Relaxed structures: C2/c Y2GeO5(20-1) on I41/amd HfSiO4(100)

2 cells of Y2GeO5(20-1) on 3 of HfSiO4(100), with [010] along [010]; the film is strained by −1.1% and −3.6% in the plane and +1.6% along its normal. The learned potential PET-MAD placed the film on the substrate, for up to three pairs of terminations. DFT then relaxed up to 6 Å on each side of the interface, with the rest of the substrate held and the rest of the film rigid, and the same atoms of each slab alone.

The interface (20 Ge, 36 Hf, 244 O, 36 Si and 40 Y atoms), relaxed in r2SCAN+rVV10:
376
Lattice="0 6.557 0 -17.8875 0 0 0 0 51.2" pbc="T T F"
O -12.177 0.001 6.71
O -6.214 0.001 6.71
O -0.252 0.001 6.71
O -13.166 3.277 6.711
O -7.203 3.277 6.711
O -1.241 3.277 6.711
O -14.525 1.182 7.764
O -8.563 1.182 7.764
O -2.6 1.182 7.764
O -16.778 2.094 7.762
O -10.816 2.094 7.762
O -4.853 2.094 7.762
Si -11.962 3.277 7.767
Si -5.999 3.277 7.767
Si -0.037 3.277 7.767
O -16.779 4.462 7.761
O -10.817 4.462 7.761
O -4.854 4.462 7.761
O -14.526 5.371 7.762
O -8.564 5.371 7.762
O -2.601 5.371 7.762
Si -13.38 6.555 7.768
Si -7.418 6.555 7.768
Si -1.455 6.555 7.768
Hf -14.837 3.277 7.944
Hf -8.875 3.277 7.944
Hf -2.912 3.277 7.944
Hf -16.468 6.556 7.944
Hf -10.506 6.556 7.944
Hf -4.543 6.556 7.944
O -12.94 3.279 9.116
O -6.978 3.279 9.116
O -1.015 3.279 9.116
O -12.4 6.555 9.116
O -6.438 6.555 9.116
O -0.475 6.555 9.116
O -15.3 3.279 9.963
O -9.338 3.279 9.963
O -3.375 3.279 9.963
O -16.005 6.555 9.964
O -10.043 6.555 9.964
O -4.08 6.555 9.964
Hf -11.947 0 11.167
Hf -5.984 0 11.167
Hf -0.022 0 11.167
O -13.844 1.214 11.179
O -7.882 1.214 11.179
O -1.919 1.214 11.179
O -17.46 2.063 11.18
O -11.498 2.063 11.18
O -5.535 2.063 11.18
Si -16.388 3.277 11.176
Hf -13.394 3.279 11.167
Si -10.425 3.277 11.176
Hf -7.432 3.279 11.167
Si -4.463 3.277 11.176
Hf -1.469 3.279 11.167
O -17.459 4.492 11.18
O -11.497 4.492 11.18
O -5.534 4.492 11.18
O -13.844 5.342 11.179
O -7.881 5.342 11.179
O -1.919 5.342 11.179
Si -14.916 6.556 11.175
Si -8.953 6.556 11.175
Si -2.991 6.556 11.175
O -15.983 0 12.391
O -10.021 0 12.391
O -4.058 0 12.391
O -15.32 3.279 12.391
O -9.358 3.279 12.391
O -3.395 3.279 12.391
O -12.339 0 13.243
O -6.376 0 13.243
O -0.414 0 13.243
O -13.002 3.279 13.243
O -7.039 3.279 13.243
O -1.077 3.279 13.243
Hf -16.397 0 14.456
Si -13.416 0 14.456
Hf -10.434 0 14.456
Si -7.453 0 14.456
Hf -4.472 0 14.456
Si -1.491 0 14.456
O -14.492 1.213 14.456
O -8.53 1.213 14.456
O -2.567 1.213 14.456
O -16.811 2.065 14.456
O -10.848 2.065 14.456
O -4.886 2.065 14.456
Hf -14.906 3.279 14.456
Si -11.925 3.279 14.456
Hf -8.944 3.279 14.456
Si -5.963 3.279 14.456
Hf -2.981 3.279 14.456
Si 0 3.279 14.456
O -16.811 4.492 14.456
O -10.848 4.492 14.456
O -4.886 4.492 14.456
O -14.492 5.344 14.456
O -8.53 5.344 14.456
O -2.567 5.344 14.456
O -12.339 0 15.669
O -6.376 0 15.669
O -0.414 0 15.669
O -13.002 3.279 15.669
O -7.039 3.279 15.669
O -1.077 3.279 15.669
O -15.983 0 16.521
O -10.021 0 16.521
O -4.058 0 16.521
O -15.32 3.279 16.521
O -9.358 3.279 16.521
O -3.395 3.279 16.521
Si -14.906 0 17.735
Hf -11.925 0 17.735
Si -8.944 0 17.735
Hf -5.963 0 17.735
Si -2.981 0 17.735
Hf 0 0 17.735
O -13.83 1.213 17.735
O -7.867 1.213 17.735
O -1.904 1.213 17.735
O -17.474 2.065 17.735
O -11.511 2.065 17.735
O -5.549 2.065 17.735
Si -16.397 3.279 17.735
Hf -13.416 3.279 17.735
Si -10.434 3.279 17.735
Hf -7.453 3.279 17.735
Si -4.472 3.279 17.735
Hf -1.491 3.279 17.735
O -17.474 4.492 17.735
O -11.511 4.492 17.735
O -5.549 4.492 17.735
O -13.83 5.344 17.735
O -7.867 5.344 17.735
O -1.904 5.344 17.735
O -15.983 0 18.948
O -10.021 0 18.948
O -4.058 0 18.948
O -15.32 3.279 18.948
O -9.358 3.279 18.948
O -3.395 3.279 18.948
O -12.339 0 19.8
O -6.376 0 19.8
O -0.414 0 19.8
O -13.002 3.279 19.8
O -7.039 3.279 19.8
O -1.077 3.279 19.8
Hf -16.376 0.001 20.969
Si -7.431 0.001 21.048
Hf -4.492 0.004 21.028
Si -1.519 0.009 20.963
O -14.479 1.207 20.995
O -8.513 1.216 21.032
O -2.57 1.227 20.98
O -16.807 2.065 20.981
O -10.861 2.054 21.023
O -4.903 2.076 21.035
Si -17.879 3.277 20.993
Hf -14.915 3.268 21.011
Si -11.928 3.27 21.011
Hf -8.949 3.279 21.036
Si -5.986 3.289 21.041
Hf -3.008 3.282 21.007
O -16.811 4.494 21.015
O -10.866 4.49 21.017
O -4.896 4.494 21.013
O -14.482 5.335 21.02
O -8.514 5.344 21.016
O -2.557 5.337 21
Si -13.398 6.549 21.028
Hf -10.41 6.55 21.046
O -0.404 0.029 22.147
O -1.05 3.248 22.224
O -13.026 3.253 22.225
O -7.043 3.311 22.276
O -6.364 6.549 22.275
O -12.343 6.551 22.264
O -3.963 0.031 23.041
O -15.996 0.065 23.017
O -15.36 3.186 23.099
O -9.44 3.29 23.075
O -3.37 3.344 23.065
O -9.955 6.499 23.093
Hf -17.866 6.539 24.091
Hf -13.48 3.244 24.239
Hf -1.409 3.317 24.24
O -17.419 4.479 24.192
O -13.991 5.294 24.245
Si -2.916 0.034 24.293
O -13.909 1.185 24.317
O -1.795 1.228 24.258
O -7.863 1.261 24.307
Si -10.481 3.297 24.331
O -11.642 4.457 24.343
O -1.773 5.401 24.296
Si -15.019 6.549 24.33
Si -8.962 0.063 24.377
Hf -5.807 0.056 24.439
O -11.588 2.072 24.41
O -5.428 2.137 24.408
Si -16.331 3.288 24.413
Hf -7.475 3.28 24.397
Si -4.363 3.372 24.36
O -5.506 4.534 24.407
Hf -12.025 6.516 24.379
O -17.468 2.092 24.565
O -7.861 5.414 24.683
O -3.13 3.399 25.439
O -16.241 6.551 25.42
O -10.142 0.063 25.504
O -9.385 3.407 25.488
O -3.956 6.53 25.471
O -15.22 3.23 25.587
O -12.777 6.38 26.325
O -6.099 0.431 26.475
O -7.039 3.136 26.466
O -0.277 3.696 26.848
Y -17.316 1.581 27.155
Ge -5.821 2.06 27.19
Y -8.678 4.932 27.179
O -1.804 1.511 27.297
O -12.329 2.811 27.461
Y -10.864 0.902 27.596
Y -2.386 3.588 27.608
O -15.319 0.502 27.737
O -4.635 3.286 27.675
Ge -13.849 6.08 27.707
O -8.638 0.461 27.773
O -10.778 5.331 27.828
O -9.733 3.05 28.128
O -3.167 5.617 28.105
Y -5.402 5.497 28.324
Ge -11.273 3.82 28.448
O -0.286 6.462 28.445
Ge -2.015 0.293 28.532
O -14.476 4.598 28.462
Y -14.202 2.284 28.583
Y -16.992 4.66 28.599
O -5.983 1.342 28.819
O -12.934 0.377 28.935
O -16.493 2.547 28.908
O -7.319 4.577 28.949
Y -8.196 1.997 29.17
O -1.21 4.068 29.555
O -10.242 1.111 29.744
O -2.645 0.961 30.021
O -11.81 3.937 30.088
O -5.259 5.769 30.543
O -14.294 2.541 30.699
Y -4.829 1.452 30.819
O -16.298 4.48 30.927
Y -13.769 4.811 30.865
O -7.315 1.07 31.114
Y -7.469 5.389 31.08
Y -16.477 2.23 31.181
Ge -1.741 3.83 31.183
Ge -10.736 0.53 31.255
O -8.714 3.461 31.259
O -17.636 0.32 31.433
O -3.355 3.144 31.405
O -12.235 6.273 31.675
O -6.02 3.267 31.762
O -14.935 6.526 31.829
O -0.637 2.763 32.006
O -9.581 6.041 32.006
Y -1.8 0.827 32.144
Ge -7.548 2.487 32.133
Y -10.744 4.106 32.144
Ge -16.492 5.765 32.133
O -10.91 1.873 32.339
O -1.966 5.151 32.339
Y -13.425 1.56 32.495
Y -4.481 4.838 32.495
O -4.019 0.545 32.692
O -12.963 3.824 32.692
O -15.533 2.153 33.278
O -6.589 5.432 33.278
O -7.985 2.131 33.761
O -16.929 5.409 33.761
O -1.636 0.559 34.341
O -10.58 3.837 34.341
Y -10.103 1.562 34.538
Y -1.159 4.841 34.538
O -12.606 1.865 34.691
O -3.662 5.144 34.691
Y -3.848 0.813 34.88
Ge -15.979 2.497 34.905
Y -12.792 4.091 34.88
Ge -7.035 5.776 34.905
O -5.012 2.75 35.011
O -13.955 6.028 35.011
O -17.56 3.186 35.182
O -8.616 6.465 35.182
O -2.291 3.111 35.541
O -11.235 6.389 35.541
O -5.892 0.274 35.711
O -14.836 3.553 35.711
Ge -12.813 0.525 35.819
Y -7.052 2.211 35.843
Ge -3.87 3.804 35.819
Y -15.996 5.49 35.843
O -16.185 1.159 36.036
O -7.241 4.437 36.036
Y -0.801 1.46 36.188
Y -9.744 4.739 36.188
O -9.265 2.465 36.384
O -0.321 5.744 36.384
O -2.919 0.891 36.965
O -11.863 4.169 36.965
O -13.259 0.864 37.447
O -4.315 4.143 37.447
O -6.884 2.472 38.033
O -15.828 5.75 38.033
Y -15.366 1.458 38.232
Y -6.422 4.737 38.232
O -17.877 1.15 38.389
O -8.933 4.428 38.389
Ge -3.353 0.536 38.594
Y -9.101 2.194 38.58
Ge -12.297 3.815 38.594
Y -0.158 5.473 38.58
O -10.263 0.26 38.719
O -1.319 3.538 38.719
O -13.849 3.056 38.911
O -4.905 6.335 38.911
O -16.534 3.273 39.097
O -7.59 6.551 39.097
O -11.146 2.719 39.288
O -2.202 5.997 39.288
Y -12.297 0.808 39.464
Ge -0.168 2.5 39.509
Y -3.353 4.086 39.464
Ge -9.111 5.778 39.509
O -3.562 1.84 39.798
O -12.506 5.119 39.798
Y -6.09 1.501 39.936
Y -15.034 4.78 39.936
O -14.529 0.527 40.09
O -5.585 3.805 40.09
O -8.132 2.316 40.627
O -17.075 5.595 40.627
O -0.557 2.345 41.177
O -9.501 5.624 41.177
O -12.173 0.733 41.681
O -3.229 4.012 41.681
O -15.306 3.251 41.787
O -6.362 6.529 41.787
Y -14.397 1.103 42.125
Y -2.713 1.807 42.085
Y -5.453 4.382 42.125
Y -11.657 5.085 42.085
O -1.447 0.041 42.204
Ge -8.682 2.896 42.16
O -10.391 3.319 42.204
Ge -17.626 6.174 42.16
O -4.979 2.19 42.741
O -13.922 5.469 42.741
O -16.495 0.762 42.827
O -7.551 4.04 42.827
Y -17.383 2.8 43.194
Y -8.439 6.079 43.194
Ge -5.567 0.624 43.285
O -8.921 1.617 43.323
O -13.05 2.868 43.306
Ge -14.51 3.903 43.285
O -17.865 4.896 43.323
O -4.106 6.146 43.306
Y -11.179 1.605 43.366
Y -2.235 4.884 43.366
O -1.677 2.793 43.708
O -10.62 6.072 43.708
O -6.697 0.138 44.47
O -15.64 3.417 44.47

The strained slab of C2/c Y2GeO5(20-1) alone (20 Ge, 100 O and 40 Y atoms), relaxed in r2SCAN+rVV10:
160
Lattice="0 6.557 0 -17.8875 0 0 0 0 32" pbc="T T F"
O -4.184 2.896 6.908
O -13.128 6.171 6.907
O -9.194 0.23 7.657
O -0.249 3.508 7.658
Y -17.593 1.418 7.99
Y -8.649 4.696 7.989
O -15.712 0.178 8.058
O -1.96 1.422 8.058
Ge -5.314 2.414 8.093
O -6.77 3.455 8.057
O -10.903 4.701 8.058
Ge -14.257 5.694 8.095
Y -11.373 0.239 8.164
Y -2.429 3.517 8.165
O -12.28 2.267 8.532
O -3.336 5.545 8.534
O -5.911 0.845 8.627
O -14.853 4.126 8.635
O -9.44 2.966 9.129
O -0.496 6.245 9.13
Ge -2.201 0.129 9.202
Y -14.379 1.929 9.236
Ge -11.145 3.408 9.201
Y -5.436 5.207 9.235
Y -8.166 1.208 9.29
Y -17.11 4.487 9.291
O -4.528 3.059 9.589
O -13.469 6.341 9.589
O -16.605 2.284 9.687
O -7.662 5.563 9.686
O -10.326 0.676 10.191
O -1.382 3.954 10.191
O -2.752 0.701 10.735
O -11.696 3.979 10.734
O -14.247 2.494 11.272
O -5.303 5.772 11.271
Y -4.795 1.517 11.441
Y -13.738 4.796 11.44
O -7.32 1.186 11.563
O -16.265 4.464 11.564
Ge -10.715 0.523 11.86
Y -16.474 2.22 11.905
Ge -1.771 3.802 11.86
Y -7.53 5.498 11.905
O -17.619 0.308 12.071
O -8.675 3.587 12.071
O -3.292 3.024 12.269
O -12.236 6.302 12.269
O -5.964 3.231 12.479
O -14.908 6.51 12.477
O -0.617 2.764 12.644
O -9.561 6.043 12.644
Y -1.78 0.829 12.782
Ge -7.529 2.488 12.771
Y -10.724 4.107 12.782
Ge -16.473 5.767 12.771
O -10.89 1.874 12.976
O -1.946 5.153 12.976
Y -13.405 1.562 13.133
Y -4.461 4.84 13.133
O -3.999 0.547 13.33
O -12.943 3.825 13.33
O -15.513 2.155 13.916
O -6.569 5.433 13.916
O -7.966 2.132 14.399
O -16.909 5.411 14.399
O -1.616 0.56 14.979
O -10.56 3.839 14.979
Y -10.083 1.564 15.176
Y -1.139 4.842 15.176
O -12.586 1.867 15.328
O -3.643 5.145 15.328
Y -3.828 0.815 15.518
Ge -15.959 2.499 15.543
Y -12.772 4.093 15.518
Ge -7.015 5.777 15.543
O -4.992 2.752 15.649
O -13.936 6.03 15.649
O -17.54 3.188 15.82
O -8.596 6.466 15.82
O -2.271 3.112 16.179
O -11.215 6.391 16.179
O -5.872 0.276 16.348
O -14.816 3.554 16.348
Ge -12.794 0.527 16.457
Y -7.032 2.213 16.481
Ge -3.85 3.805 16.457
Y -15.976 5.492 16.481
O -16.165 1.16 16.674
O -7.221 4.439 16.674
Y -0.781 1.462 16.826
Y -9.725 4.74 16.826
O -9.245 2.467 17.022
O -0.302 5.745 17.022
O -2.899 0.892 17.603
O -11.843 4.171 17.603
O -13.239 0.866 18.085
O -4.295 4.144 18.085
O -6.864 2.473 18.671
O -15.808 5.752 18.671
Y -15.346 1.46 18.869
Y -6.402 4.739 18.869
O -17.857 1.151 19.027
O -8.914 4.43 19.027
Ge -3.333 0.538 19.232
Y -9.082 2.196 19.218
Ge -12.277 3.816 19.232
Y -0.138 5.474 19.218
O -10.243 0.261 19.357
O -1.3 3.54 19.357
O -13.829 3.058 19.548
O -4.885 6.336 19.548
O -16.514 3.274 19.735
O -7.57 6.553 19.735
O -11.126 2.721 19.925
O -2.183 5.999 19.925
Y -12.277 0.809 20.102
Ge -0.148 2.501 20.147
Y -3.333 4.088 20.102
Ge -9.092 5.78 20.147
O -3.542 1.842 20.436
O -12.486 5.12 20.436
Y -6.07 1.503 20.574
Y -15.014 4.781 20.574
O -14.509 0.528 20.728
O -5.565 3.807 20.728
O -8.112 2.318 21.265
O -17.055 5.596 21.265
O -0.537 2.347 21.815
O -9.481 5.625 21.815
O -12.153 0.735 22.318
O -3.209 4.013 22.318
O -15.286 3.252 22.425
O -6.342 6.531 22.425
Y -2.694 1.808 22.723
Y -11.637 5.087 22.723
O -1.428 0.042 22.842
Y -14.377 1.105 22.763
Ge -8.663 2.897 22.798
O -10.371 3.321 22.842
Y -5.433 4.383 22.763
Ge -17.606 6.176 22.798
O -4.959 2.192 23.379
O -13.903 5.471 23.379
O -16.475 0.763 23.465
O -7.532 4.042 23.465
Y -17.363 2.802 23.832
Y -8.419 6.08 23.832
Ge -5.547 0.626 23.923
O -13.03 2.87 23.944
Ge -14.49 3.904 23.923
O -4.086 6.148 23.944
Y -11.159 1.607 24.004
O -8.901 1.619 23.96
O -17.845 4.897 23.96
Y -2.216 4.885 24.004
O -1.657 2.795 24.346
O -10.601 6.073 24.346
O -6.677 0.14 25.107
O -15.621 3.418 25.107
